Relaxed structures: Fd-3m ScNi2(100) on Fm-3m TaN(100)

2 cells of ScNi2(100) on 5 of TaN(100), with [010] along [01-3]; the film is strained by +1.5% and +1.5% in the plane and −1.5% along its normal. The learned potential PET-MAD placed the film on the substrate, for up to three pairs of terminations. DFT then relaxed up to 6 Å on each side of the interface, with the rest of the substrate held and the rest of the film rigid, and the same atoms of each slab alone.

The strained slab of Fd-3m ScNi2(100) alone (28 Ni and 14 Sc atoms), relaxed in r2SCAN+rVV10:
42
Lattice="3.1032 6.2063 0 -6.2063 3.1032 0 0 0 24" pbc="T T F"
Ni -5.013 3.896 6.473
Ni -1.006 7.387 6.473
Sc -1.46 0.986 6.993
Sc -3.011 5.641 6.993
Ni -2.637 8.352 7.849
Ni -3.388 2.93 7.853
Ni -1.015 3.721 7.88
Ni 1.196 4.458 7.885
Sc 0.87 1.759 8.709
Sc -0.685 6.422 8.709
Ni -1.837 2.161 9.482
Ni -2.609 4.475 9.482
Ni 2.024 6.021 9.481
Ni -3.41 6.808 9.481
Sc -4.563 2.538 10.369
Sc 0.089 4.089 10.359
Ni -0.306 1.365 11.189
Ni -4.167 5.25 11.18
Ni -1.862 6.033 11.189
Ni 0.484 6.814 11.18
Sc -2.237 3.313 12.027
Sc 2.418 4.864 12.027
Ni 0.475 2.935 12.854
Ni -4.949 3.692 12.851
Ni -0.295 5.244 12.851
Ni -1.076 7.59 12.854
Sc -1.493 0.976 13.693
Sc -3.045 5.63 13.693
Ni -3.388 2.932 14.556
Ni -1.064 3.706 14.562
Ni 1.267 4.483 14.556
Ni -2.615 8.361 14.562
Sc 0.79 1.736 15.304
Sc -0.762 6.391 15.304
Ni -1.835 2.118 16.197
Ni -2.631 4.511 16.198
Ni 2.024 6.062 16.198
Ni -3.387 6.773 16.197
Sc -4.613 2.523 17.026
Sc 0.041 4.074 17.026
Ni -4.542 5.13 17.483
Ni 0.113 6.682 17.483

The interface (30 N, 28 Ni, 14 Sc and 30 Ta atoms), relaxed in r2SCAN+rVV10:
102
Lattice="3.1032 6.2063 0 -6.2063 3.1032 0 0 0 38.4" pbc="T T F"
N -3.381 3.003 7.188
N -0.277 3.003 7.188
N -3.381 6.106 7.188
N -0.277 6.106 7.188
N 2.826 6.106 7.188
Ta -1.831 1.448 7.549
Ta -4.934 4.551 7.549
Ta -1.831 4.551 7.549
Ta 1.272 4.551 7.549
Ta -1.831 7.654 7.549
Ta -3.341 3.025 9.475
Ta -0.238 3.025 9.475
Ta -3.341 6.128 9.475
Ta -0.238 6.128 9.475
Ta 2.865 6.128 9.475
N -1.789 1.476 9.726
N -4.892 4.58 9.726
N -1.789 4.58 9.726
N 1.314 4.58 9.726
N -1.789 7.683 9.726
N -3.404 3.011 11.729
N -0.301 3.011 11.729
N -3.404 6.114 11.729
N -0.301 6.114 11.729
N 2.802 6.114 11.729
Ta -1.844 1.462 11.941
Ta -4.947 4.565 11.941
Ta -1.844 4.565 11.941
Ta 1.259 4.565 11.941
Ta -1.844 7.668 11.941
Ta 0.011 0.091 13.93
Ta -3.091 3.198 13.918
Ta -0.006 3.181 13.922
Ta -3.082 6.305 13.921
Ta 0.005 6.306 13.915
N -1.569 1.628 14.266
N -4.652 4.744 14.267
N -1.563 4.739 14.275
N 1.525 4.738 14.254
N -1.553 7.85 14.264
N -0.066 0.049 16.162
N -3.141 3.142 16.198
N -0.103 3.11 16.202
N -0.11 6.243 16.192
N -3.148 6.299 16.183
Ta -4.709 4.694 16.443
Ta -1.637 4.688 16.45
Ta 1.448 4.697 16.44
Ta -1.663 1.558 16.476
Ta -1.611 7.813 16.48
Ta -0.057 0.029 18.431
Ta 0.056 3.251 18.419
Ta -3.253 6.108 18.428
Ta -3.302 3.131 18.483
Ta 0.057 6.279 18.469
N -1.582 1.76 18.695
N -1.597 4.687 18.74
N -1.646 7.633 18.72
N -4.837 4.731 18.808
N 1.62 4.657 18.77
Ni -0.5 4.798 20.503
Ni 1.797 5.55 20.53
Ni -5.104 3.83 20.552
Ni -2.82 4.573 20.562
Sc -1.347 2.026 20.862
Sc -1.941 7.348 20.871
Ni -3.565 2.81 22.148
Ni 0.259 6.542 22.131
Ni 0.965 4.233 22.298
Ni -4.294 5.12 22.326
Sc -1.653 4.679 22.903
Sc 2.993 6.23 22.92
Ni -2.046 1.934 23.807
Ni -1.274 7.41 23.805
Ni 0.287 2.684 23.902
Ni -3.615 6.679 23.902
Sc -3.979 3.899 24.643
Sc 0.66 5.453 24.641
Ni -0.531 1.164 25.529
Ni -1.298 3.506 25.5
Ni -2.028 5.847 25.5
Ni -2.791 8.19 25.527
Sc 1.44 3.125 26.338
Sc -0.112 7.78 26.338
Ni -5.147 3.514 27.188
Ni -2.833 4.286 27.19
Ni -0.493 5.065 27.188
Ni 1.822 5.837 27.19
Sc -0.886 2.35 27.992
Sc -2.437 7.005 27.992
Ni -3.605 2.744 28.905
Ni 1.049 4.295 28.905
Ni -4.376 5.058 28.904
Ni 0.278 6.609 28.904
Sc -1.661 4.677 29.602
Sc 2.993 6.229 29.602
Ni -2 1.978 30.495
Ni 0.221 2.718 30.497
Ni -3.552 6.633 30.495
Ni -1.33 7.373 30.497
Sc -3.988 3.899 31.279
Sc 0.666 5.451 31.279

The strained slab of Fd-3m ScNi2(100) alone (28 Ni and 14 Sc atoms), relaxed in r2SCAN+rVV10:
42
Lattice="3.1032 6.2063 0 -6.2063 3.1032 0 0 0 24" pbc="T T F"
Ni -5.269 3.446 6.68
Ni -2.862 4.248 6.68
Ni -0.614 4.997 6.68
Ni 1.793 5.8 6.68
Sc -0.964 2.295 7.22
Sc -2.516 6.949 7.22
Ni -3.678 2.685 8.216
Ni 0.976 4.236 8.216
Ni -4.453 5.009 8.216
Ni 0.201 6.561 8.216
Sc -1.738 4.623 8.97
Sc 2.917 6.174 8.97
Ni -2.135 1.904 9.857
Ni 0.209 2.686 9.856
Ni -3.687 6.559 9.857
Ni -1.343 7.341 9.856
Sc -4.066 3.847 10.695
Sc 0.589 5.399 10.695
Ni -0.577 1.137 11.535
Ni -1.349 3.454 11.534
Ni -2.128 5.791 11.535
Ni -2.901 8.109 11.534
Sc 1.364 3.072 12.359
Sc -0.187 7.726 12.359
Ni -5.223 3.461 13.209
Ni -2.908 4.232 13.211
Ni -0.568 5.012 13.209
Ni 1.746 5.784 13.211
Sc -0.962 2.297 14.014
Sc -2.513 6.952 14.014
Ni -3.681 2.69 14.927
Ni 0.973 4.242 14.927
Ni -4.452 5.004 14.925
Ni 0.203 6.556 14.925
Sc -1.737 4.624 15.624
Sc 2.917 6.176 15.624
Ni -2.076 1.925 16.517
Ni 0.146 2.665 16.519
Ni -3.627 6.58 16.517
Ni -1.406 7.32 16.519
Sc -4.064 3.846 17.301
Sc 0.591 5.398 17.301

The interface (30 N, 28 Ni, 14 Sc and 30 Ta atoms), relaxed in r2SCAN+rVV10:
102
Lattice="3.1032 6.2063 0 -6.2063 3.1032 0 0 0 38.4" pbc="T T F"
N -3.381 3.003 7.307
N -0.277 3.003 7.307
N -3.381 6.106 7.307
N -0.277 6.106 7.307
N 2.826 6.106 7.307
Ta -1.831 1.448 7.669
Ta -4.934 4.551 7.669
Ta -1.831 4.551 7.669
Ta 1.272 4.551 7.669
Ta -1.831 7.654 7.669
Ta -3.341 3.025 9.594
Ta -0.238 3.025 9.594
Ta -3.341 6.128 9.594
Ta -0.238 6.128 9.594
Ta 2.865 6.128 9.594
N -1.789 1.476 9.845
N -4.892 4.58 9.845
N -1.789 4.58 9.845
N 1.314 4.58 9.845
N -1.789 7.683 9.845
N -3.404 3.011 11.849
N -0.301 3.011 11.849
N -3.404 6.114 11.849
N -0.301 6.114 11.849
N 2.802 6.114 11.849
Ta -1.844 1.462 12.06
Ta -4.947 4.565 12.06
Ta -1.844 4.565 12.06
Ta 1.259 4.565 12.06
Ta -1.844 7.668 12.06
Ta 0.026 0.077 14.031
Ta 0.024 3.188 14.037
Ta -3.086 6.281 14.04
Ta -3.083 3.171 14.055
Ta 0.027 6.303 14.051
N -1.539 4.735 14.349
N 1.554 4.73 14.349
N -1.54 1.635 14.406
N -4.651 4.727 14.357
N -1.554 7.81 14.407
N -3.216 3.17 16.311
N -0.038 3.227 16.34
N 0.018 6.199 16.331
N 3.06 6.212 16.28
N -3.186 6.165 16.351
Ta -1.633 4.696 16.537
Ta -1.573 1.599 16.578
Ta -4.842 4.692 16.55
Ta 1.608 4.654 16.572
Ta -1.634 7.742 16.601
Ta -0.086 0.087 18.548
Ta -2.985 3.004 18.507
N -4.566 4.676 18.615
N 1.402 4.7 18.64
Ta -0.207 6.377 18.553
Ta -0.126 2.986 18.706
N -1.573 4.663 18.731
Ta -3.027 6.364 18.748
N -1.644 1.446 18.985
N -1.588 8.003 18.959
Sc -4.448 4.082 20.663
Sc 1.248 5.112 20.704
Ni -1.934 1.81 20.937
Sc -1.604 4.625 21.014
Ni -1.236 7.321 20.982
Ni 0.268 2.787 21.367
Ni -3.477 6.427 21.38
Sc 3.051 6.179 22.593
Ni -3.555 2.649 22.845
Ni 0.371 6.588 22.861
Ni 1.19 4.218 23.102
Ni -4.389 4.989 23.087
Sc -0.978 2.619 23.61
Sc -2.213 6.617 23.603
Ni -5.041 3.388 24.732
Ni -2.78 4.19 24.656
Ni -0.416 5.038 24.66
Ni 1.847 5.827 24.733
Sc -0.043 7.715 25.448
Sc 1.508 3.059 25.473
Ni -0.434 1.118 26.331
Ni -1.21 3.445 26.332
Ni -1.986 5.773 26.331
Ni -2.762 8.1 26.332
Sc -3.925 3.835 27.183
Sc 0.729 5.386 27.183
Ni -1.975 1.897 28.009
Ni 0.332 2.666 28.007
Ni -3.527 6.552 28.009
Ni -1.22 7.321 28.007
Sc -1.596 4.61 28.859
Sc 3.058 6.162 28.859
Ni -3.536 2.669 29.636
Ni 1.119 4.22 29.636
Ni -4.313 4.998 29.636
Ni 0.342 6.55 29.636
Sc -0.82 2.283 30.61
Sc -2.372 6.938 30.61
Ni -5.141 3.428 31.17
Ni -2.698 4.241 31.165
Ni -0.486 4.98 31.17
Ni 1.957 5.793 31.165

The strained slab of Fd-3m ScNi2(100) alone (28 Ni and 14 Sc atoms), relaxed in r2SCAN+rVV10:
42
Lattice="3.1032 6.2063 0 -6.2063 3.1032 0 0 0 24" pbc="T T F"
Sc -4.107 3.87 6.719
Sc 0.63 5.187 6.717
Ni -2.065 1.844 7.487
Ni 0.145 2.573 7.481
Ni -3.624 6.487 7.481
Ni -1.419 7.23 7.488
Sc -1.74 4.534 8.395
Sc 2.914 6.085 8.397
Ni -3.68 2.596 9.06
Ni 0.975 4.147 9.095
Ni -4.455 4.918 9.098
Ni 0.201 6.469 9.055
Sc -0.96 2.207 9.986
Sc -2.521 6.858 9.986
Ni -5.222 3.366 10.805
Ni -2.909 4.137 10.803
Ni -0.57 4.928 10.803
Ni 1.742 5.699 10.803
Sc -0.189 7.636 11.647
Sc 1.363 2.981 11.659
Ni -0.576 1.041 12.476
Ni -1.352 3.368 12.478
Ni -2.128 5.696 12.476
Ni -2.904 8.023 12.478
Sc -4.067 3.758 13.329
Sc 0.588 5.309 13.329
Ni -2.117 1.82 14.155
Ni 0.19 2.589 14.153
Ni -3.669 6.475 14.155
Ni -1.361 7.244 14.153
Sc -1.738 4.533 15.005
Sc 2.917 6.085 15.005
Ni -3.677 2.592 15.782
Ni 0.977 4.143 15.782
Ni -4.454 4.921 15.781
Ni 0.2 6.473 15.781
Sc -0.962 2.206 16.756
Sc -2.513 6.861 16.756
Ni -5.282 3.351 17.316
Ni -2.839 4.164 17.311
Ni -0.628 4.903 17.316
Ni 1.815 5.716 17.311
